Relaxed structures: Pd(001) on PbWO4(101) (scheelite structure)

The metal film is strained to fit the substrate, and the learned potential PET-MAD placed it. DFT then relaxed the substrate's upper half and the film's two nearest planes, with the rest of the film rigid.

The substrate's slab alone (48 O, 12 Pb and 12 W atoms), relaxed in r2SCAN+rVV10:
72
Lattice="2.0925 5.0349 0 -19.2184 5.0349 0 0 0 27.6088" pbc="T T F"
O -13.993 3.898 5.5
O -6.89 3.898 5.5
O 0.214 3.898 5.5
Pb -11.497 4.64 5.634
Pb -4.394 4.64 5.634
Pb -16.508 9.675 5.634
O -9.619 3.131 6.036
O -2.516 3.131 6.036
O -14.631 8.166 6.036
O -16.553 5.927 6.412
O -9.449 5.927 6.412
O -2.346 5.927 6.412
W -7.962 3.158 6.676
W -0.858 3.158 6.676
W -12.973 8.193 6.676
O -0.282 1.444 6.915
O -12.396 6.479 6.915
O -5.293 6.479 6.915
O -12.057 3.486 7.589
O -4.953 3.486 7.589
O -17.068 8.52 7.589
W -4.372 1.792 7.921
W -16.487 6.827 7.921
W -9.384 6.827 7.921
O -14.953 4.036 8.241
O -7.85 4.036 8.241
O -0.746 4.036 8.241
O -2.745 1.899 8.644
O -14.86 6.934 8.644
O -7.756 6.934 8.644
O -17.508 5.908 9.067
O -10.404 5.908 9.067
O -3.301 5.908 9.067
Pb -0.826 0.343 9.182
Pb -12.941 5.378 9.182
Pb -5.837 5.378 9.182
Pb -9.306 3.912 10.389
Pb -2.202 3.912 10.389
Pb -14.317 8.947 10.389
O -11.885 3.238 10.479
O -4.782 3.238 10.479
O -16.896 8.273 10.479
O -7.455 2.3 10.931
O -0.352 2.3 10.931
O -12.466 7.335 10.931
O -14.437 5.199 11.332
O -7.333 5.199 11.332
O -0.23 5.199 11.332
W -5.814 2.382 11.645
W -17.929 7.417 11.645
W -10.826 7.417 11.645
O -17.355 5.724 11.99
O -10.252 5.724 11.99
O -3.148 5.724 11.99
O -9.876 2.765 12.655
O -2.772 2.765 12.655
O -14.887 7.8 12.655
W -2.192 1.058 12.89
W -14.306 6.093 12.89
W -7.203 6.093 12.89
O -5.709 3.324 13.133
O -17.824 8.359 13.133
O -10.721 8.359 13.133
O -0.526 1.087 13.52
O -12.641 6.121 13.52
O -5.537 6.121 13.52
Pb -10.817 4.576 13.933
Pb -3.713 4.576 13.933
Pb -15.828 9.611 13.933
O -15.368 5.353 14.068
O -8.264 5.353 14.068
O -1.161 5.353 14.068

The strained film alone (56 Pd atoms), relaxed in r2SCAN+rVV10:
56
Lattice="2.0925 5.0349 0 -19.2184 5.0349 0 0 0 27.6088" pbc="T T F"
Pd -4.714 1.322 16.414
Pd -7.31 2.401 16.414
Pd -1.072 2.76 16.414
Pd -9.906 3.48 16.414
Pd -3.668 3.839 16.414
Pd -12.502 4.559 16.414
Pd -6.264 4.918 16.414
Pd -0.025 5.278 16.414
Pd -15.098 5.637 16.414
Pd -8.86 5.997 16.414
Pd -17.694 6.716 16.414
Pd -11.456 7.076 16.414
Pd -14.052 8.155 16.414
Pd -16.648 9.234 16.414
Pd -0.299 0.962 18.329
Pd -2.895 2.041 18.329
Pd -5.491 3.12 18.329
Pd 0.748 3.48 18.329
Pd -14.325 3.839 18.329
Pd -8.087 4.199 18.329
Pd -1.848 4.558 18.329
Pd -16.921 4.918 18.329
Pd -10.683 5.278 18.329
Pd -4.444 5.637 18.329
Pd -13.279 6.357 18.329
Pd -7.04 6.716 18.329
Pd -15.875 7.436 18.329
Pd -9.636 7.795 18.329
Pd -4.716 1.321 20.263
Pd -7.312 2.4 20.263
Pd -1.074 2.76 20.263
Pd -9.908 3.479 20.263
Pd -3.67 3.839 20.263
Pd -12.504 4.558 20.263
Pd -6.266 4.918 20.263
Pd -0.028 5.277 20.263
Pd -15.1 5.637 20.263
Pd -8.862 5.997 20.263
Pd -17.696 6.716 20.263
Pd -11.458 7.076 20.263
Pd -14.054 8.154 20.263
Pd -16.65 9.233 20.263
Pd -0.299 0.962 22.209
Pd -2.895 2.041 22.209
Pd -5.491 3.12 22.209
Pd 0.747 3.479 22.209
Pd -14.326 3.839 22.209
Pd -8.087 4.198 22.209
Pd -1.849 4.558 22.209
Pd -16.922 4.918 22.209
Pd -10.683 5.277 22.209
Pd -4.445 5.637 22.209
Pd -13.279 6.356 22.209
Pd -7.041 6.716 22.209
Pd -15.875 7.435 22.209
Pd -9.637 7.795 22.209
